Relaxed crystal structures

VTcF6 (R-3), relaxed in r2SCANh:
{"group": "R-3", "cell": {"a": 5.179, "c": 13.909}, "sites": [["V", "3a", 0, 0, 0], ["Tc", "3b", 0, 0, 0.5], ["F", "18f", 0.0533, 0.3414, 0.0855]]}

V3Tc2F15 (R32), relaxed in r2SCAN+U:
{"group": "R32", "cell": {"a": 5.558, "c": 34.267}, "sites": [["V", "3a", 0, 0, 0], ["V", "6c", 0, 0, 0.1982], ["Tc", "6c", 0, 0, 0.4009], ["F", "9e", 0.5348, 0, 0.5], ["F", "18f", 0.0017, 0.4767, 0.1], ["F", "18f", 0.0056, 0.5172, 0.2988]]}
